Relaxed structures from a DFT study of SiF4 adsorbed on bare RuAl(110)

They can include metastable forms and reference structures, such as a clean host or a free molecule. Learned potentials proposed many of the starting structures, and made any amorphous part.

A slab (Al32F4Ru32Si), relaxed in r2SCAN+rVV10 with the first 32 atoms held:
69
Lattice="11.9071 0 0 -5.9535 8.4196 0 0 0 23" pbc="T T F"
Al 1.488 0 5
Al 4.465 0 5
Al 7.442 0 5
Al 10.419 0 5
Ru 0 2.105 5
Ru 2.977 2.105 5
Ru 5.954 2.105 5
Ru 8.93 2.105 5
Al -1.488 4.21 5
Al 1.488 4.21 5
Al 4.465 4.21 5
Al 7.442 4.21 5
Ru -2.977 6.315 5
Ru 0 6.315 5
Ru 2.977 6.315 5
Ru 5.954 6.315 5
Ru 0 0 7.105
Ru 2.977 0 7.105
Ru 5.954 0 7.105
Ru 8.93 0 7.105
Al -1.488 2.105 7.105
Al 1.488 2.105 7.105
Al 4.465 2.105 7.105
Al 7.442 2.105 7.105
Ru -2.977 4.21 7.105
Ru 0 4.21 7.105
Ru 2.977 4.21 7.105
Ru 5.954 4.21 7.105
Al -4.465 6.315 7.105
Al -1.488 6.315 7.105
Al 1.488 6.315 7.105
Al 4.465 6.315 7.105
Al 1.44 4.212 9.112
Al 4.463 0.005 9.177
Al 7.445 0.005 9.178
Ru 0 2.096 9.186
Ru 2.988 2.113 9.239
Ru 5.94 2.108 9.219
Ru 8.939 2.106 9.187
Al -1.479 4.21 9.195
Al 4.496 4.21 9.193
Al 7.452 4.209 9.185
Ru -2.969 6.313 9.186
Ru -0.001 6.327 9.185
Ru 2.99 6.308 9.239
Ru 5.94 6.311 9.221
Al -4.461 8.415 9.176
Al 4.465 8.417 9.179
Ru 2.943 4.211 11.238
Ru 0 0.003 11.263
Ru 8.94 0.047 11.264
Al -1.459 2.135 11.292
Al 1.478 2.061 11.295
Al 7.451 2.108 11.276
Ru -2.949 4.207 11.276
Ru 0.086 4.207 11.278
Ru 6.002 4.212 11.294
Al -4.45 6.31 11.276
Al -1.46 6.277 11.288
Al 1.473 6.359 11.292
Ru -2.965 8.371 11.266
Ru -0.008 8.415 11.263
Al 4.448 2.084 11.447
Al 4.446 6.341 11.452
F 4.245 2.349 13.292
Si 4.099 4.211 13.307
F 4.245 6.069 13.299
F 5.713 4.208 13.637
F 3.37 4.207 14.709

A slab (Al32F4Ru32Si), relaxed in r2SCAN+rVV10 with the first 32 atoms held:
69
Lattice="11.9071 0 0 -5.9535 8.4196 0 0 0 23" pbc="T T F"
Al 1.488 0 5
Al 4.465 0 5
Al 7.442 0 5
Al 10.419 0 5
Ru 0 2.105 5
Ru 2.977 2.105 5
Ru 5.954 2.105 5
Ru 8.93 2.105 5
Al -1.488 4.21 5
Al 1.488 4.21 5
Al 4.465 4.21 5
Al 7.442 4.21 5
Ru -2.977 6.315 5
Ru 0 6.315 5
Ru 2.977 6.315 5
Ru 5.954 6.315 5
Ru 0 0 7.105
Ru 2.977 0 7.105
Ru 5.954 0 7.105
Ru 8.93 0 7.105
Al -1.488 2.105 7.105
Al 1.488 2.105 7.105
Al 4.465 2.105 7.105
Al 7.442 2.105 7.105
Ru -2.977 4.21 7.105
Ru 0 4.21 7.105
Ru 2.977 4.21 7.105
Ru 5.954 4.21 7.105
Al -4.465 6.315 7.105
Al -1.488 6.315 7.105
Al 1.488 6.315 7.105
Al 4.465 6.315 7.105
Al 1.468 4.217 9.124
Al 7.455 0.013 9.2
Al 10.421 0.018 9.181
Ru 0.006 2.109 9.19
Ru 2.974 2.095 9.196
Ru 5.95 2.107 9.194
Ru 8.937 2.119 9.188
Al -1.478 4.22 9.187
Al 4.481 4.196 9.216
Al 7.431 4.211 9.196
Ru -2.974 6.311 9.192
Ru 0.007 6.323 9.195
Ru 2.984 6.321 9.226
Ru 5.935 6.313 9.224
Al -4.481 8.415 9.198
Al -1.484 8.414 9.185
Ru 5.953 0.001 11.279
Ru 11.85 0.043 11.289
Ru 8.991 0.066 11.291
Al 1.472 2.019 11.299
Al 4.434 2.063 11.267
Al 7.482 2.072 11.27
Al -1.467 2.205 11.267
Ru 2.922 4.137 11.322
Ru -2.978 4.234 11.27
Ru 0.097 4.213 11.271
Al 4.431 6.129 11.309
Al -1.447 6.286 11.3
Al 1.511 6.349 11.309
Al 7.422 6.303 11.27
Ru -2.967 8.362 11.275
Ru 5.987 4.124 11.358
F 4.514 7.183 12.726
Si 3.763 4.079 13.498
F 5.387 4.361 13.659
F 3.66 2.668 14.248
F 3.163 5.109 14.549

A slab (Al32F4Ru32Si), relaxed in rev-vdW-DF2 with the first 32 atoms held:
69
Lattice="11.9714 0 0 -5.9857 8.465 0 0 0 23.1242" pbc="T T F"
Al 1.496 0 5.027
Al 4.489 0 5.027
Al 7.482 0 5.027
Al 10.475 0 5.027
Ru 0 2.116 5.027
Ru 2.993 2.116 5.027
Ru 5.986 2.116 5.027
Ru 8.978 2.116 5.027
Al -1.496 4.233 5.027
Al 1.496 4.233 5.027
Al 4.489 4.233 5.027
Al 7.482 4.233 5.027
Ru -2.993 6.349 5.027
Ru 0 6.349 5.027
Ru 2.993 6.349 5.027
Ru 5.986 6.349 5.027
Ru 0 0 7.143
Ru 2.993 0 7.143
Ru 5.986 0 7.143
Ru 8.978 0 7.143
Al -1.496 2.116 7.143
Al 1.496 2.116 7.143
Al 4.489 2.116 7.143
Al 7.482 2.116 7.143
Ru -2.993 4.233 7.143
Ru 0 4.233 7.143
Ru 2.993 4.233 7.143
Ru 5.986 4.233 7.143
Al -4.489 6.349 7.143
Al -1.496 6.349 7.143
Al 1.496 6.349 7.143
Al 4.489 6.349 7.143
Al 4.488 0.004 9.222
Al 7.485 0.002 9.215
Ru -0.002 2.109 9.236
Ru 8.985 2.119 9.237
Al -1.489 4.233 9.236
Al 1.453 4.234 9.17
Al 4.522 4.232 9.231
Al 7.487 4.232 9.229
Ru -2.988 6.346 9.236
Ru -0.003 6.358 9.236
Al -4.486 8.463 9.215
Al 4.49 8.462 9.222
Ru 3.005 2.124 9.29
Ru 5.973 2.118 9.267
Ru 3.006 6.341 9.289
Ru 5.973 6.346 9.268
Ru 0.009 0.015 11.302
Ru 8.977 0.045 11.299
Ru -2.973 4.232 11.316
Ru 0.06 4.23 11.321
Ru 2.997 4.232 11.285
Ru 6.023 4.234 11.336
Ru -2.995 8.419 11.302
Ru 0.007 8.449 11.301
Al -1.477 2.142 11.378
Al 1.492 2.101 11.383
Al 7.484 2.122 11.362
Al -4.486 6.343 11.362
Al -1.476 6.321 11.375
Al 1.492 6.364 11.38
Al 4.481 2.068 11.537
Al 4.478 6.398 11.538
F 4.243 2.33 13.383
Si 4.081 4.236 13.402
F 4.239 6.133 13.39
F 5.706 4.233 13.745
F 3.335 4.23 14.812

A slab (Al32F4Ru32Si), relaxed in vdW-DF2 with the first 32 atoms held:
69
Lattice="12.2309 0 0 -6.1155 8.6486 0 0 0 23.6256" pbc="T T F"
Al 1.528 0 5.136
Al 4.586 0 5.136
Al 7.644 0 5.136
Al 10.702 0 5.136
Ru 0 2.162 5.136
Ru 3.058 2.162 5.136
Ru 6.116 2.162 5.136
Ru 9.173 2.162 5.136
Al -1.529 4.324 5.136
Al 1.529 4.324 5.136
Al 4.586 4.324 5.136
Al 7.644 4.324 5.136
Ru -3.058 6.487 5.136
Ru 0 6.487 5.136
Ru 3.058 6.487 5.136
Ru 6.116 6.487 5.136
Ru 0 0 7.298
Ru 3.058 0 7.298
Ru 6.116 0 7.298
Ru 9.173 0 7.298
Al -1.528 2.162 7.298
Al 1.529 2.162 7.298
Al 4.586 2.162 7.298
Al 7.644 2.162 7.298
Ru -3.058 4.324 7.298
Ru 0 4.324 7.298
Ru 3.058 4.324 7.298
Ru 6.116 4.324 7.298
Al -4.586 6.487 7.298
Al -1.528 6.487 7.298
Al 1.529 6.487 7.298
Al 4.586 6.487 7.298
Al 1.541 0.001 9.44
Al 10.707 0.005 9.427
Ru 0.001 2.162 9.438
Ru 9.175 2.159 9.435
Al -1.53 4.317 9.425
Al 1.51 4.32 9.39
Al 4.604 4.338 9.433
Al 7.645 4.314 9.406
Ru -3.06 6.478 9.431
Ru 0 6.479 9.431
Ru 3.063 6.496 9.445
Ru 6.116 6.495 9.436
Al -1.526 8.631 9.417
Al 1.512 8.644 9.438
Ru 3.08 2.158 9.496
Ru 6.093 2.154 9.495
Ru 9.181 0.016 11.562
Ru 12.22 0.013 11.572
Al 1.55 2.137 11.623
Al 7.642 2.144 11.596
Al -1.528 2.169 11.63
Ru 0.018 4.295 11.558
Ru 9.146 4.305 11.563
Ru 2.973 4.413 11.613
Ru 6.211 4.426 11.565
Al -1.521 6.387 11.586
Al 1.483 6.544 11.616
Al 4.581 6.493 11.631
Al -4.541 6.563 11.612
Ru -2.996 8.58 11.565
Ru -0.052 8.576 11.576
Al 4.572 2.468 11.724
F 4.68 1.365 13.104
Si 2.89 4.358 14.021
F 2.193 3.032 14.674
F 2.036 5.588 14.681
F 4.328 4.456 14.783

A slab (Al32F4Ru32Si), relaxed in rev-vdW-DF2 with the first 32 atoms held:
69
Lattice="11.9714 0 0 -5.9857 8.465 0 0 0 23.1242" pbc="T T F"
Al 1.496 0 5.027
Al 4.489 0 5.027
Al 7.482 0 5.027
Al 10.475 0 5.027
Ru 0 2.116 5.027
Ru 2.993 2.116 5.027
Ru 5.986 2.116 5.027
Ru 8.978 2.116 5.027
Al -1.496 4.233 5.027
Al 1.496 4.233 5.027
Al 4.489 4.233 5.027
Al 7.482 4.233 5.027
Ru -2.993 6.349 5.027
Ru 0 6.349 5.027
Ru 2.993 6.349 5.027
Ru 5.986 6.349 5.027
Ru 0 0 7.143
Ru 2.993 0 7.143
Ru 5.986 0 7.143
Ru 8.978 0 7.143
Al -1.496 2.116 7.143
Al 1.496 2.116 7.143
Al 4.489 2.116 7.143
Al 7.482 2.116 7.143
Ru -2.993 4.233 7.143
Ru 0 4.233 7.143
Ru 2.993 4.233 7.143
Ru 5.986 4.233 7.143
Al -4.489 6.349 7.143
Al -1.496 6.349 7.143
Al 1.496 6.349 7.143
Al 4.489 6.349 7.143
Al 7.495 0.007 9.242
Al 10.476 0.015 9.217
Ru 0.005 2.12 9.242
Ru 2.989 2.107 9.245
Ru 5.985 2.116 9.241
Ru 8.982 2.129 9.241
Al -1.487 4.24 9.231
Al 1.48 4.238 9.18
Al 7.467 4.235 9.236
Ru -2.991 6.345 9.242
Ru 0.005 6.355 9.246
Al -4.503 8.463 9.239
Al -1.493 8.46 9.226
Al 4.506 4.221 9.256
Ru 3.002 6.353 9.274
Ru 5.966 6.35 9.273
Ru 9.042 0.071 11.322
Ru 11.915 0.06 11.32
Al 4.469 2.071 11.341
Ru 0.077 4.245 11.315
Ru -3.006 4.261 11.309
Ru -2.987 8.417 11.315
Ru -0.001 8.454 11.319
Al 1.484 2.057 11.391
Al 7.513 2.079 11.364
Al -1.482 2.224 11.355
Ru 2.96 4.165 11.362
Ru 6.023 4.154 11.39
Al 4.462 6.176 11.401
Al -1.468 6.323 11.387
Al 1.531 6.372 11.394
Al 7.456 6.35 11.354
F 4.551 7.209 12.843
Si 3.703 4.071 13.587
F 5.339 4.325 13.783
F 3.553 2.633 14.319
F 3.073 5.103 14.642

A slab (Al32F4Ru32Si), relaxed in vdW-DF2 with the first 32 atoms held:
69
Lattice="12.2309 0 0 -6.1155 8.6486 0 0 0 23.6256" pbc="T T F"
Al 1.528 0 5.136
Al 4.586 0 5.136
Al 7.644 0 5.136
Al 10.702 0 5.136
Ru 0 2.162 5.136
Ru 3.058 2.162 5.136
Ru 6.116 2.162 5.136
Ru 9.173 2.162 5.136
Al -1.529 4.324 5.136
Al 1.529 4.324 5.136
Al 4.586 4.324 5.136
Al 7.644 4.324 5.136
Ru -3.058 6.487 5.136
Ru 0 6.487 5.136
Ru 3.058 6.487 5.136
Ru 6.116 6.487 5.136
Ru 0 0 7.298
Ru 3.058 0 7.298
Ru 6.116 0 7.298
Ru 9.173 0 7.298
Al -1.528 2.162 7.298
Al 1.529 2.162 7.298
Al 4.586 2.162 7.298
Al 7.644 2.162 7.298
Ru -3.058 4.324 7.298
Ru 0 4.324 7.298
Ru 3.058 4.324 7.298
Ru 6.116 4.324 7.298
Al -4.586 6.487 7.298
Al -1.528 6.487 7.298
Al 1.529 6.487 7.298
Al 4.586 6.487 7.298
Al 1.513 0.002 9.435
Al 7.658 0.001 9.442
Al 10.703 0.018 9.416
Ru 0.001 2.17 9.431
Ru 3.062 2.151 9.449
Ru 6.116 2.155 9.436
Ru 9.173 2.171 9.43
Al -1.528 4.332 9.425
Al 1.509 4.33 9.392
Al 4.602 4.309 9.431
Al 7.646 4.333 9.404
Ru -3.056 6.489 9.434
Ru 0.002 6.49 9.439
Al -1.522 8.644 9.428
Ru 3.082 6.49 9.498
Ru 6.092 6.493 9.493
Ru -0.051 0.079 11.567
Ru 9.237 0.062 11.573
Al 1.484 2.111 11.622
Al 7.7 2.084 11.609
Al 4.587 2.158 11.631
Al -1.534 2.262 11.588
Ru 2.977 4.236 11.609
Ru 6.22 4.224 11.566
Ru 0.01 4.348 11.561
Ru 9.143 4.353 11.561
Al -4.596 6.516 11.597
Al -1.526 6.485 11.628
Al 1.544 6.502 11.622
Ru -3.05 8.638 11.561
Ru -0.008 8.638 11.575
Al 4.579 6.177 11.73
F 4.612 7.295 13.103
Si 2.871 4.308 14.015
F 2.051 3.054 14.675
F 2.123 5.613 14.655
F 4.303 4.261 14.791
